Relaxed structures from a DFT study of an interstitial N2 molecule in amorphous Ga-Zn oxide (Ga:Zn = 1:2)

They can include metastable forms and reference structures, such as a clean host or a free molecule. Learned potentials proposed many of the starting structures, and made any amorphous part.

A periodic cell (Ga24N2O84Zn48), relaxed in r2SCAN:
158
Lattice="12.6149 0 0 0 12.6149 0 0 0 12.6149" pbc="T T T"
N 11.2 10.54 0.035
Zn 6.339 1.241 0.225
Ga 1.188 7.022 0.236
Zn 4.073 5.796 0.271
N 12.02 10.384 0.742
O 4.644 12.569 0.656
O 1.523 0.204 0.85
Zn 6.632 4.068 0.911
O 8.266 0.718 1.026
O 11.119 0.739 0.961
Zn 11.94 2.52 1.027
O 8.612 4.477 1.034
Zn 10.509 6.759 1.047
O 0.956 3.584 1.067
O 9.129 8.09 1.148
O 4.274 9.272 1.093
O 12.323 7.428 1.202
O 5.559 5.515 1.37
O 2.512 6.547 1.414
Ga 8.123 11.486 1.536
Ga 3.128 0.275 1.661
Zn 5.016 10.828 1.723
Zn 12.584 0.045 1.931
O 6.349 2.358 2.124
Zn 3.313 8.257 2.31
O 3.279 1.949 2.511
Ga 1.67 2.887 2.615
O 9.367 10.685 2.613
O 6.591 11.348 2.554
Zn 8.743 5.114 2.828
Ga 0.053 8.221 2.804
Ga 9.419 8.802 2.796
O 0.107 1.946 2.872
Zn 8.104 1.909 2.918
O 1.64 9.055 2.969
O 3.131 11.611 2.987
O 10.252 6.291 3.073
Zn 5.235 5.642 3.212
Ga 4.965 2.273 3.322
Zn 2.152 5.999 3.297
O 11.175 8.994 3.458
O 3.827 6.942 3.708
O 12.538 11.865 3.686
Zn 10.859 10.928 3.813
O 1.803 4.219 3.864
O 7.143 5.753 3.873
Zn 1.529 10.728 3.854
O 8.895 3.487 4.03
O 4.768 3.924 4.104
O 0.432 6.824 4.077
O 8.518 0.604 4.212
Zn 6.953 12.13 4.253
O 8.479 8.527 4.401
O 5.288 0.782 4.48
Zn 12.357 1 4.52
Ga 11.332 6.152 4.531
Zn 3.895 11.998 4.705
Ga 7.256 7.274 4.889
O 11.595 4.341 4.999
Ga 10.177 3.163 5.339
Ga 0.765 3.914 5.338
Zn 3.809 8.073 5.266
O 3.863 10.074 5.362
Zn 7.686 4.46 5.46
O 0.878 2.104 5.643
O 10.904 1.51 5.733
Zn 0.7 7.991 5.708
O 5.77 8.002 5.688
Zn 9.404 0.173 5.843
O 0.732 9.941 5.765
O 10.382 11.009 5.752
Ga 4.769 3.89 5.94
Zn 8.774 9.809 5.902
O 7.251 11.056 5.857
O 11.188 7.114 6.103
Zn 5.676 9.944 6.08
O 6.459 3.127 6.222
O 2.689 12.43 6.172
Zn 5.357 1.279 6.376
O 3.769 2.469 6.454
O 7.653 6.251 6.463
O 2.388 7.458 6.467
Ga 2.268 1.487 6.707
O 4.463 5.478 6.749
Zn 2.428 10.574 6.737
O 9.236 3.748 6.839
O 1.309 4.785 6.821
Ga 11.913 10.606 6.792
Zn 9.309 7.011 7.111
Ga 2.731 5.877 7.295
Zn 5.875 6.716 7.325
Zn 7.871 2.426 7.429
Zn 12.079 1.425 7.456
O 8.519 0.54 7.563
O 8.727 8.83 7.638
O 0.029 12.119 7.641
O 5.648 0.357 7.95
Zn 7.106 11.673 7.866
Zn 11.75 7.312 7.981
O 11.444 9.325 8.041
O 5.801 10.155 7.999
O 1.345 2.014 8.239
O 2.748 9.734 8.395
Zn 1.095 3.987 8.643
Zn 10.133 4.191 8.635
O 10.686 2.019 8.726
O 10.161 6.233 8.653
O 5.378 7.758 8.858
Ga 4.451 9.407 8.944
Zn 7.157 8.899 8.978
Ga 9.768 9.812 9.002
O 10.406 11.586 8.996
Ga 9.549 0.624 9.131
O 2.647 5.302 9.081
O 7.224 2.396 9.215
O 8.026 10.641 9.417
Ga 5.716 1.357 9.478
O 11.978 4.192 9.463
O 0.275 7.164 9.495
Ga 12.162 11.845 9.461
O 4.263 2.437 9.59
Zn 2.56 1.665 9.765
O 5.946 5.058 9.911
Zn 2.246 10.671 10.019
Zn 4.174 4.311 10.112
Zn 2.198 6.796 10.314
Zn 9.318 6.83 10.306
Zn 12.29 8.804 10.33
Zn 11.849 2.459 10.398
Ga 7.138 3.779 10.402
O 8.855 4.475 10.372
O 0.398 10.535 10.354
O 10.217 8.768 10.522
Zn 12.002 5.76 10.571
Zn 5.874 6.861 10.603
O 2.66 12.516 10.593
O 12.101 0.553 10.696
O 7.628 7.77 10.672
O 4.163 10.107 10.678
O 8.998 0.582 10.884
O 6.041 0.243 10.95
O 1.241 2.561 11.008
Zn 7.662 11.709 10.988
O 4.076 7.001 11.327
Zn 4.372 11.964 11.384
O 1.67 8.301 11.623
Zn 1.108 0.531 11.673
O 1.025 5.585 11.673
O 10.513 5.965 11.867
O 6.772 2.951 11.993
O 3.561 4.163 11.972
Zn 3.615 8.776 12.007
Zn 8.632 8.908 12.035
O 10.599 2.836 12.139
Ga 1.791 3.925 12.085
Ga 9.547 4.372 12.09
Ga 9.732 1.093 12.465
O 7.921 10.629 12.543

A periodic cell (Ga24N2O84Zn48), relaxed in HSE06:
158
Lattice="12.6149 0 0 0 12.6149 0 0 0 12.6149" pbc="T T T"
N 11.169 10.569 0.046
Zn 6.345 1.248 0.222
Ga 1.182 7.008 0.24
Zn 4.067 5.794 0.265
N 12.024 10.336 0.679
O 4.633 12.554 0.66
O 1.527 0.207 0.845
Zn 6.64 4.069 0.921
O 8.267 0.712 1.019
O 11.111 0.747 0.962
Zn 11.923 2.534 1.038
O 8.618 4.491 1.038
O 0.962 3.568 1.054
Zn 10.498 6.756 1.053
O 4.276 9.264 1.09
O 12.316 7.409 1.2
O 9.107 8.075 1.169
O 5.551 5.509 1.365
O 2.506 6.548 1.412
Ga 8.118 11.492 1.541
Ga 3.123 0.266 1.666
Zn 5.043 10.817 1.689
Zn 12.585 0.063 1.918
O 6.352 2.355 2.138
Zn 3.296 8.264 2.304
O 3.28 1.944 2.507
Ga 1.673 2.884 2.602
O 9.362 10.681 2.603
O 6.594 11.34 2.56
Zn 8.748 5.114 2.842
Ga 0.039 8.211 2.793
Ga 9.406 8.808 2.802
Zn 8.102 1.914 2.937
O 0.105 1.959 2.863
O 1.616 9.057 2.946
O 3.097 11.623 3
O 10.265 6.274 3.085
Zn 5.236 5.644 3.206
Ga 4.961 2.268 3.324
Zn 2.152 6.005 3.297
O 11.166 8.99 3.441
O 3.826 6.95 3.7
O 12.519 11.873 3.666
O 1.794 4.219 3.843
Zn 1.501 10.727 3.833
Zn 10.854 10.92 3.808
O 7.141 5.757 3.879
O 8.903 3.491 4.048
O 4.769 3.918 4.104
O 0.43 6.83 4.069
O 8.517 0.6 4.215
Zn 6.952 12.128 4.259
O 8.476 8.525 4.406
O 5.282 0.781 4.483
Zn 12.351 1.009 4.505
Ga 11.344 6.15 4.539
Zn 3.884 11.996 4.702
Ga 7.259 7.272 4.893
O 11.604 4.343 5.009
Ga 0.773 3.905 5.322
Zn 3.813 8.07 5.265
Ga 10.185 3.174 5.356
O 3.88 10.073 5.36
Zn 7.691 4.46 5.471
O 0.896 2.098 5.614
O 10.911 1.521 5.731
Zn 0.694 7.991 5.707
O 5.775 7.993 5.692
O 10.386 11.012 5.747
Zn 9.412 0.179 5.844
O 0.732 9.946 5.761
Ga 4.772 3.891 5.935
Zn 8.778 9.81 5.91
O 7.251 11.049 5.858
O 11.215 7.108 6.111
Zn 5.682 9.93 6.097
O 6.457 3.133 6.226
O 2.716 12.436 6.194
Zn 5.338 1.287 6.381
O 3.765 2.481 6.454
O 7.663 6.255 6.46
O 2.385 7.448 6.458
Ga 2.269 1.492 6.693
O 4.462 5.473 6.749
Zn 2.441 10.568 6.722
O 1.323 4.771 6.801
Ga 11.914 10.608 6.786
O 9.241 3.747 6.85
Zn 9.313 7.014 7.118
Ga 2.729 5.871 7.285
Zn 5.873 6.71 7.321
Zn 7.867 2.428 7.439
Zn 12.077 1.414 7.46
O 8.533 0.547 7.567
O 8.738 8.833 7.648
O 0.02 12.114 7.641
O 5.668 0.37 7.95
Zn 7.113 11.677 7.861
Zn 11.732 7.335 8.014
O 11.439 9.335 8.028
O 5.808 10.161 8.011
O 1.343 2.018 8.219
O 2.775 9.734 8.383
Zn 1.086 3.992 8.623
O 10.693 2.007 8.733
Zn 10.122 4.202 8.655
O 10.151 6.246 8.667
O 5.406 7.77 8.856
Zn 7.17 8.913 8.987
Ga 4.465 9.408 8.95
Ga 9.78 9.813 9.011
O 10.412 11.584 9.001
Ga 9.558 0.617 9.134
O 2.64 5.304 9.067
O 7.214 2.404 9.22
O 8.039 10.65 9.419
Ga 5.718 1.358 9.481
O 11.975 4.187 9.458
O 0.271 7.164 9.514
Ga 12.163 11.838 9.461
O 4.263 2.431 9.586
Zn 2.557 1.667 9.749
O 5.945 5.054 9.925
Zn 2.261 10.686 9.986
Zn 4.173 4.304 10.105
Zn 2.192 6.785 10.321
Zn 9.347 6.877 10.327
O 0.417 10.535 10.334
Zn 11.854 2.449 10.394
Ga 7.136 3.778 10.408
O 8.853 4.456 10.38
Zn 12.316 8.802 10.377
O 10.238 8.779 10.525
Zn 12.006 5.747 10.574
Zn 5.872 6.859 10.595
O 2.669 12.521 10.577
O 12.114 0.545 10.691
O 7.629 7.777 10.691
O 4.162 10.105 10.677
O 9.01 0.578 10.885
O 6.04 0.247 10.952
O 1.245 2.557 10.998
Zn 7.669 11.712 10.991
O 4.07 7.005 11.322
Zn 4.372 11.966 11.381
O 1.655 8.292 11.638
Zn 1.124 0.524 11.664
O 1.023 5.575 11.679
O 10.507 5.963 11.868
O 6.765 2.96 11.998
O 3.551 4.168 11.962
Zn 3.604 8.776 12.004
O 10.59 2.84 12.15
Ga 1.789 3.916 12.076
Ga 9.542 4.374 12.09
Zn 8.556 8.895 12.081
Ga 9.732 1.096 12.466
O 7.881 10.632 12.556

A periodic cell (Ga24O84Zn48), relaxed in r2SCAN:
156
Lattice="12.6149 0 0 0 12.6149 0 0 0 12.6149" pbc="T T T"
Zn 6.308 1.23 0.211
Ga 1.159 7.006 0.229
Zn 4.045 5.784 0.251
O 4.616 12.55 0.642
O 1.494 0.131 0.828
O 11.137 0.64 0.852
Zn 6.6 4.055 0.897
O 8.257 0.716 1.013
Zn 11.927 2.453 0.985
O 0.93 3.545 1.039
O 8.579 4.459 1.027
Zn 10.479 6.747 1.036
O 9.09 8.067 1.138
O 4.263 9.252 1.083
O 12.283 7.446 1.166
O 5.526 5.5 1.356
O 2.485 6.534 1.4
Ga 8.117 11.482 1.514
Ga 3.095 0.24 1.647
Zn 5.002 10.812 1.707
Zn 12.544 12.581 1.894
O 6.317 2.338 2.107
Zn 3.282 8.247 2.295
O 3.24 1.918 2.496
O 6.583 11.334 2.529
Ga 1.628 2.855 2.595
O 9.366 10.676 2.577
O 0.061 1.905 2.825
Zn 8.722 5.102 2.818
Ga 0.023 8.21 2.782
Ga 9.395 8.796 2.774
Zn 8.075 1.902 2.902
O 1.601 9.068 2.896
O 3.118 11.585 2.981
O 10.233 6.274 3.066
Zn 5.207 5.631 3.198
Ga 4.928 2.253 3.301
Zn 2.127 5.98 3.281
O 11.149 8.978 3.446
O 3.796 6.931 3.693
O 12.522 11.836 3.663
O 1.763 4.199 3.831
Zn 10.837 10.911 3.796
O 7.116 5.743 3.858
Zn 1.518 10.701 3.858
O 8.872 3.474 4.018
O 0.414 6.817 4.049
O 4.734 3.908 4.082
O 8.496 0.59 4.19
Zn 6.931 12.115 4.232
O 8.455 8.524 4.382
O 5.264 0.766 4.463
Zn 12.329 0.979 4.487
Ga 11.319 6.141 4.521
Zn 3.873 11.983 4.698
Ga 7.234 7.268 4.87
O 11.574 4.329 4.991
Ga 10.155 3.151 5.328
Ga 0.744 3.891 5.318
Zn 3.776 8.055 5.256
Zn 7.665 4.453 5.446
O 3.829 10.054 5.352
O 0.873 2.078 5.59
O 10.89 1.498 5.716
Zn 0.641 7.96 5.721
O 5.743 7.988 5.671
O 0.708 9.92 5.746
O 10.355 11.001 5.731
Zn 9.381 0.167 5.823
O 7.22 11.04 5.838
Ga 4.744 3.877 5.919
Zn 8.749 9.799 5.893
O 11.211 7.107 6.101
Zn 5.645 9.929 6.066
O 6.435 3.119 6.2
O 2.669 12.409 6.165
Zn 5.337 1.267 6.358
O 3.748 2.454 6.435
O 7.639 6.248 6.444
O 2.351 7.441 6.451
Ga 2.245 1.472 6.682
O 4.441 5.466 6.731
Zn 2.398 10.556 6.732
O 9.211 3.742 6.824
O 1.297 4.757 6.799
Ga 11.886 10.594 6.765
Zn 9.29 7.001 7.106
Ga 2.708 5.862 7.278
Zn 5.853 6.707 7.307
Zn 12.054 1.4 7.447
Zn 7.843 2.42 7.413
O 8.492 0.534 7.54
O 8.71 8.818 7.628
O 0.008 12.095 7.626
Zn 7.082 11.661 7.847
O 5.625 0.345 7.932
Zn 11.717 7.341 8.013
O 11.412 9.33 8.025
O 5.771 10.145 7.984
O 1.311 2.002 8.207
O 2.715 9.716 8.392
Zn 1.069 3.973 8.624
Zn 10.108 4.181 8.622
O 10.655 2.019 8.7
O 10.134 6.231 8.652
O 5.356 7.747 8.843
Ga 4.423 9.396 8.933
Zn 7.133 8.887 8.963
Ga 9.75 9.802 8.999
O 10.376 11.579 8.974
Ga 9.525 0.619 9.107
O 2.616 5.293 9.064
O 7.182 2.393 9.194
O 11.954 4.186 9.447
O 8 10.627 9.398
Ga 12.133 11.812 9.444
Ga 5.68 1.347 9.46
O 0.237 7.175 9.525
O 4.22 2.419 9.569
Zn 2.515 1.642 9.751
O 5.917 5.048 9.904
Zn 2.207 10.645 10.016
Zn 4.147 4.293 10.091
Zn 2.167 6.785 10.302
Zn 9.288 6.812 10.309
Zn 11.83 2.451 10.374
Ga 7.11 3.768 10.39
O 8.832 4.454 10.365
O 0.36 10.538 10.398
O 10.204 8.784 10.543
Zn 12.285 8.791 10.457
O 12.08 0.552 10.64
Zn 11.977 5.743 10.568
Zn 5.848 6.853 10.589
O 2.624 12.495 10.574
O 7.607 7.76 10.659
O 4.135 10.093 10.667
O 6.006 0.233 10.934
O 8.958 0.578 10.853
O 1.212 2.543 10.991
Zn 7.625 11.7 10.96
O 4.043 6.994 11.309
Zn 4.335 11.955 11.368
O 1.635 8.296 11.62
Zn 1.056 0.473 11.659
O 1.002 5.569 11.666
O 10.482 5.942 11.861
O 6.74 2.939 11.979
O 3.537 4.152 11.952
Zn 3.592 8.766 12
Zn 8.639 8.906 12.022
O 10.57 2.806 12.139
Ga 1.769 3.905 12.066
Ga 9.52 4.345 12.086
Ga 9.71 1.056 12.434
O 7.936 10.634 12.514
